Computed properties of Ag2In4BiSbSe4 (C222)

Ag2In4BiSbSe4 was built from AgIn2SbTe2 (I-4m2; itself a constructed crystal) by replacing 50% of the Sb by Bi in an ordered pattern, then replacing Te by Se.

Our DFT code relaxed the cell in r2SCAN, with our DFT code's soft PAW datasets, plane waves to 500 eV, Gaussian smearing of 0.02 eV. A copy was also relaxed with PBEsol (our DFT code), the machine-learned potential PET-MAD-S 1.6+D3(BJ) and the hybrid PBE0 (our DFT code).

Computing times, on virtual CPUs of a shared AMD EPYC server
Method | k-points | One run
r2SCAN (our DFT code) | 4×4×4 | 2.3 min on 1 CPU
r2SCAN (VASP) | 4×4×4 | not given
PBEsol (our DFT code) | 4×4×4 | 86 s on 1 CPU
HSE06 (our DFT code) | 3×3×3 | 2.3 min on 2 CPUs
PBE0 (our DFT code) | 3×3×3 | 2.7 min on 2 CPUs
PET-MAD-S 1.6+D3(BJ) | n/a | under 1 s on 1 CPU
One run is the wall time to compute the 12-atom cell from scratch, at fixed geometry with those k-points, plus any analysis of its bands, orbitals and charges, which differs between methods. Semilocal runs correct the energies, forces and stresses of HSE06 (our DFT code) and PBE0 (our DFT code) for a coarse k-mesh, and a single run's time leaves them out.

Spin-orbit coupling is left out of the properties listed below, though the crystal holds Bi and Sb. PBE0 is a global hybrid on PBE. PBE0 typically makes a semiconductor's gap 0.5 eV too wide.

data_Ag2In4BiSbSe4
_symmetry_space_group_name_H-M 'C222'
_symmetry_Int_Tables_number 21
_cell_length_a 6.302
_cell_length_b 18.69
_cell_length_c 6.303
_cell_angle_alpha 90
_cell_angle_beta 90
_cell_angle_gamma 90
loop_
_atom_site_label
_atom_site_fract_x
_atom_site_fract_y
_atom_site_fract_z
Ag1 0.25 0.25 0.7488
In1 0.2468 0.0929 0.2465
Bi1 0 0.5 0.5
Sb1 0 0 0
Se1 0 0.1718 0.5
Se2 0 0.3278 0

Ag has 4 Se at 2.66 to 2.67 Å.

Property | r2SCAN | PBEsol | PET-MAD-S 1.6+D3(BJ) | PBE0
Band gap (eV) | 0.00 | 0.00 | n/a | 0.50
Formation energy (eV/atom) | −0.359 | −0.202 | −0.328 | n/a
Volume per atom (Å³) | 30.93 | 30.16 | 30.17 | 30.91
Bulk modulus (GPa) | n/a | 47 | 47 | n/a
Shear modulus (GPa) | n/a | 14 | 12 | n/a
Debye temperature from elasticity (K) | n/a | 166 | 153 | n/a
Highest TO phonon at Γ (cm⁻¹) | n/a | 190 | 198 | n/a

It has no band gap in r2SCAN. It has none in HSE06 either.

At 0 K, PBEsol finds no imaginary vibration at the zone centre.